Relaxed surfaces of MnRh4Ga3 (Fd-3m)

Miller indices refer to the conventional cell with roughly a = 12.0 Å. A slab's termination, or an adsorbate's site, needn't be the most stable one. Unless it was free, the lattice is the bulk crystal's, which may come from another functional.

A (110) slab (36 Ga, 12 Mn and 48 Rh atoms, net moment 57.1 μB), relaxed in r2SCAN with the first 32 atoms held:
96
Lattice="8.5071 0 0 0 12.0308 0 0 0 25.0322" pbc="T T F"
Ga 0 0 11.424
Ga 4.254 0 11.424
Rh 2.127 1.44 11.424
Rh 6.38 1.504 11.424
Ga 0.058 3.049 11.424
Ga 4.195 3.049 11.424
Rh 6.38 4.447 11.424
Rh 2.127 4.512 11.424
Mn 0 6.015 11.424
Mn 4.254 6.015 11.424
Rh 6.38 7.519 11.424
Rh 2.127 7.584 11.424
Ga 4.312 8.982 11.424
Ga 8.449 8.982 11.424
Rh 2.127 10.527 11.424
Rh 6.38 10.591 11.424
Rh 4.299 1.504 13.505
Rh 8.462 1.504 13.505
Ga 2.127 5.974 13.492
Ga 6.38 6.057 13.492
Rh 0.045 10.527 13.505
Rh 4.208 10.527 13.505
Ga 2.127 0.041 13.609
Mn 2.127 3.008 13.55
Ga 6.38 3.008 13.55
Rh 4.299 4.512 13.596
Rh 8.462 4.512 13.596
Rh 0.045 7.519 13.596
Rh 4.208 7.519 13.596
Ga 2.127 9.023 13.55
Mn 6.38 9.023 13.55
Ga 6.38 11.99 13.609
Mn 0 0 7.077
Mn 4.254 0 7.077
Ga 0.03 2.983 7.119
Ga 4.224 2.983 7.119
Ga 0 6.015 7.067
Ga 4.254 6.015 7.067
Ga 4.283 9.048 7.119
Ga 8.477 9.048 7.119
Rh 2.127 1.562 7.24
Rh 6.38 10.469 7.24
Rh 6.38 1.596 7.32
Rh 6.38 4.531 7.291
Rh 2.127 4.563 7.252
Rh 2.127 7.5 7.291
Rh 6.38 7.468 7.252
Rh 2.127 10.435 7.32
Ga 2.127 0.052 9.221
Ga 6.38 11.979 9.221
Mn 2.127 3.006 9.29
Ga 6.38 3.019 9.324
Rh 4.28 4.505 9.291
Rh 8.48 4.505 9.291
Ga 2.127 5.974 9.34
Ga 6.38 6.057 9.34
Rh 0.027 7.526 9.291
Rh 4.227 7.526 9.291
Ga 2.127 9.012 9.324
Mn 6.38 9.025 9.29
Rh 4.28 1.488 9.358
Rh 8.48 1.488 9.358
Rh 0.027 10.543 9.358
Rh 4.227 10.543 9.358
Rh 6.38 1.552 15.626
Rh 6.38 4.51 15.617
Rh 2.127 7.521 15.617
Rh 2.127 10.478 15.626
Mn 0 0 15.677
Mn 4.254 0 15.677
Rh 2.127 1.519 15.691
Ga 0.05 2.976 15.687
Ga 4.204 2.976 15.687
Rh 2.127 4.555 15.671
Ga 0 6.015 15.665
Ga 4.254 6.015 15.665
Rh 6.38 7.476 15.671
Ga 4.303 9.055 15.687
Ga 8.458 9.055 15.687
Rh 6.38 10.512 15.691
Rh 4.339 1.506 17.726
Rh 8.422 1.506 17.726
Rh 4.328 4.545 17.673
Rh 8.433 4.545 17.673
Rh 0.074 7.486 17.673
Rh 4.179 7.486 17.673
Rh 0.085 10.525 17.726
Rh 4.169 10.525 17.726
Ga 2.127 0.081 17.826
Ga 6.38 11.95 17.826
Mn 2.127 3.026 17.925
Ga 6.38 3.037 17.872
Ga 2.127 5.927 17.914
Ga 6.38 6.104 17.914
Ga 2.127 8.994 17.872
Mn 6.38 9.004 17.925

A (111) slab (24 Ga, 8 Mn and 32 Rh atoms, net moment 38.1 μB), relaxed in r2SCAN with the first 28 atoms held:
64
Lattice="8.5071 0 0 -4.2535 7.3674 0 0 0 28.2691" pbc="T T F"
Mn 0 0 11.511
Mn 4.254 0 11.511
Mn -2.127 3.684 11.511
Ga 2.127 3.684 11.511
Rh 0.045 2.482 12.417
Rh 4.208 2.482 12.417
Rh -2.127 6.139 12.38
Rh 2.127 6.087 12.417
Ga 2.127 1.161 13.224
Ga 6.38 1.228 13.176
Ga -0.058 4.945 13.224
Ga 4.312 4.945 13.224
Rh 2.127 3.684 14.116
Rh 4.299 0.026 14.153
Rh 8.462 0.026 14.153
Rh 6.38 3.631 14.153
Ga 0 2.456 14.984
Ga 4.254 2.456 14.984
Mn -2.127 6.139 14.984
Ga 2.127 6.139 14.984
Rh 2.127 1.28 15.815
Rh 0.045 4.885 15.815
Rh 4.208 4.885 15.815
Rh 6.38 1.228 15.853
Ga -2.127 3.751 16.745
Ga -4.195 7.334 16.745
Ga -0.058 7.334 16.745
Ga 2.127 3.684 16.792
Rh 2.127 6.013 7.473
Rh -2.127 6.145 7.475
Ga -0.022 4.865 7.927
Ga 4.275 4.865 7.927
Ga 2.127 1.216 8.024
Mn 6.38 1.233 7.965
Rh 0.015 0.01 8.938
Rh 4.239 0.01 8.938
Rh -2.127 3.714 8.948
Rh 2.127 3.607 8.955
Ga -0.044 2.422 9.703
Ga 4.297 2.422 9.703
Ga -2.127 6.157 9.89
Ga 2.127 6.216 9.853
Rh 2.127 1.282 10.65
Rh 6.38 1.257 10.63
Rh 0.049 4.866 10.637
Rh 4.205 4.866 10.637
Rh -0.026 2.423 17.52
Rh 4.28 2.423 17.52
Rh 2.127 6.192 17.517
Rh -2.127 6.156 17.573
Mn 0.001 4.907 18.417
Mn 4.252 4.907 18.417
Ga 6.38 1.228 18.516
Mn 2.127 1.219 18.62
Rh 4.323 0.035 19.288
Rh 8.437 0.035 19.288
Rh 6.38 3.611 19.259
Rh 2.127 3.678 19.282
Ga 0.046 2.487 20.129
Ga 4.208 2.487 20.129
Ga 2.127 6.081 20.245
Ga -2.127 6.15 20.192
Rh -0.029 4.899 20.801
Rh 4.282 4.899 20.801

A (311) slab (36 Ga, 12 Mn and 48 Rh atoms, net moment 56.9 μB), relaxed in r2SCAN with the first 40 atoms held:
96
Lattice="8.5071 0 0 -4.2535 14.1074 0 0 0 25.6135" pbc="T T F"
Ga -0.058 5.148 10.698
Ga 4.312 5.148 10.698
Ga 2.127 12.254 10.723
Ga -2.127 12.219 10.797
Rh -2.127 9.646 11.131
Rh 0.045 2.606 11.208
Rh 4.208 2.606 11.208
Rh 2.127 9.619 11.189
Mn 0 0 11.642
Mn 4.254 0 11.642
Mn -2.127 7.054 11.642
Ga 2.127 7.054 11.642
Rh 2.127 4.489 12.096
Rh 0.045 11.501 12.076
Rh 4.208 11.501 12.076
Rh 6.38 4.461 12.154
Ga 6.38 1.889 12.487
Ga 2.127 1.853 12.561
Ga -0.058 8.96 12.586
Ga 4.312 8.96 12.586
Rh 0.045 6.371 12.983
Rh 4.208 6.371 12.983
Rh -2.127 13.466 13.002
Rh 2.127 13.439 13.061
Ga 0 3.847 13.456
Ga 4.254 3.847 13.456
Mn -2.127 10.901 13.456
Ga 2.127 10.901 13.456
Rh -0.045 1.324 13.929
Rh 4.299 1.324 13.929
Rh -2.127 8.336 13.909
Rh 2.127 8.364 13.851
Ga -0.058 12.843 14.325
Ga 4.312 12.843 14.325
Ga 2.127 5.806 14.425
Ga 6.38 5.842 14.35
Rh 2.127 3.234 14.758
Rh 6.38 3.206 14.816
Rh 0.045 10.301 14.835
Rh 4.208 10.301 14.835
Ga 6.38 4.362 7.305
Rh 6.38 1.953 7.752
Rh -0.003 9.071 7.791
Rh 4.256 9.071 7.791
Mn 0.047 6.456 7.958
Mn 4.206 6.456 7.958
Mn 2.127 13.447 7.967
Ga -2.127 13.259 8.134
Rh 0.001 3.871 8.564
Rh 4.253 3.871 8.564
Rh -2.127 10.867 8.596
Rh 2.127 10.87 8.608
Ga 2.127 8.243 8.755
Ga -2.127 8.284 8.832
Ga -0.041 1.295 8.887
Ga 4.295 1.295 8.887
Rh 6.38 5.844 9.326
Rh -0.01 12.865 9.345
Rh 4.263 12.865 9.345
Rh 2.127 5.787 9.447
Ga 2.127 3.236 9.709
Ga 0.011 10.344 9.832
Ga 4.243 10.344 9.832
Mn 6.38 3.223 9.868
Rh 2.127 0.727 10.168
Rh 6.38 0.635 10.3
Rh 0.033 7.73 10.303
Rh 4.22 7.73 10.303
Mn 2.127 0.624 15.261
Ga 6.38 0.556 15.315
Mn 0.003 7.699 15.265
Mn 4.251 7.699 15.265
Rh -0.015 5.053 15.729
Rh 4.269 5.053 15.729
Rh -2.127 12.147 15.675
Rh 2.127 12.121 15.731
Ga -2.127 9.496 16.127
Ga 0.068 2.52 16.302
Ga 4.186 2.52 16.302
Ga 2.127 9.546 16.291
Rh 0.021 14.014 16.57
Rh 4.232 14.014 16.57
Rh 6.38 6.882 16.697
Rh 2.127 7.031 16.654
Ga 6.38 4.405 17.079
Ga 0.105 11.586 17.141
Ga 4.149 11.586 17.141
Mn 2.127 4.434 17.152
Rh 6.38 1.966 17.315
Rh 2.127 1.795 17.405
Rh -0.056 9.058 17.425
Rh 4.309 9.058 17.425
Ga 0.035 6.597 17.813
Ga 4.219 6.597 17.813
Ga -2.127 13.473 17.893
Rh -2.127 10.988 18.113

A (100) slab (24 Ga, 8 Mn and 32 Rh atoms, net moment 38 μB), relaxed in r2SCAN with the first 24 atoms held:
64
Lattice="8.5071 0 0 0 8.5071 0 0 0 26.3708" pbc="T T F"
Rh 6.38 4.254 11.617
Rh 2.127 0 11.746
Rh 6.38 0 11.682
Rh 4.299 2.081 11.682
Rh 8.462 2.081 11.682
Rh 2.127 4.254 11.682
Rh 4.299 6.426 11.682
Rh 8.462 6.426 11.682
Ga 2.127 2.185 13.144
Ga 2.127 6.322 13.144
Ga 0 0 13.185
Ga 4.254 0 13.185
Ga 6.38 2.185 13.227
Mn 0 4.254 13.185
Mn 4.254 4.254 13.185
Ga 6.38 6.322 13.227
Rh 6.38 0 14.625
Rh 2.127 0 14.689
Rh 0.045 2.081 14.689
Rh 4.208 2.081 14.689
Rh 6.38 4.254 14.689
Rh 0.045 6.426 14.689
Rh 4.208 6.426 14.689
Rh 2.127 4.254 14.754
Mn 4.4 0 7.187
Mn 8.361 0 7.187
Ga 2.127 2.195 7.381
Ga 2.127 6.312 7.381
Rh 2.127 0 8.536
Rh 4.262 2.121 8.702
Rh 8.499 2.121 8.702
Rh 2.127 4.254 8.664
Rh 4.262 6.386 8.702
Rh 8.499 6.386 8.702
Rh 6.38 0 8.778
Rh 6.38 4.254 8.854
Ga 0.082 0 10.108
Ga 4.172 0 10.108
Ga 6.38 2.106 10.11
Ga 0.072 4.254 10.12
Ga 4.181 4.254 10.12
Ga 6.38 6.401 10.11
Mn 2.127 2.107 10.17
Mn 2.127 6.4 10.17
Ga 4.326 4.254 16.15
Ga 8.435 4.254 16.15
Mn 6.38 2.127 16.192
Mn 6.38 6.38 16.192
Ga 4.324 0 16.297
Ga 8.437 0 16.297
Ga 2.127 2.128 16.275
Ga 2.127 6.379 16.275
Rh 2.127 0 17.525
Rh 2.127 4.254 17.626
Rh 6.38 0 17.705
Rh 0 2.173 17.672
Rh 4.253 2.173 17.672
Rh 0 6.334 17.672
Rh 4.253 6.334 17.672
Rh 6.38 4.254 17.853
Ga 6.38 2.026 18.99
Ga 0.15 4.254 19.019
Ga 4.104 4.254 19.019
Ga 6.38 6.481 18.99
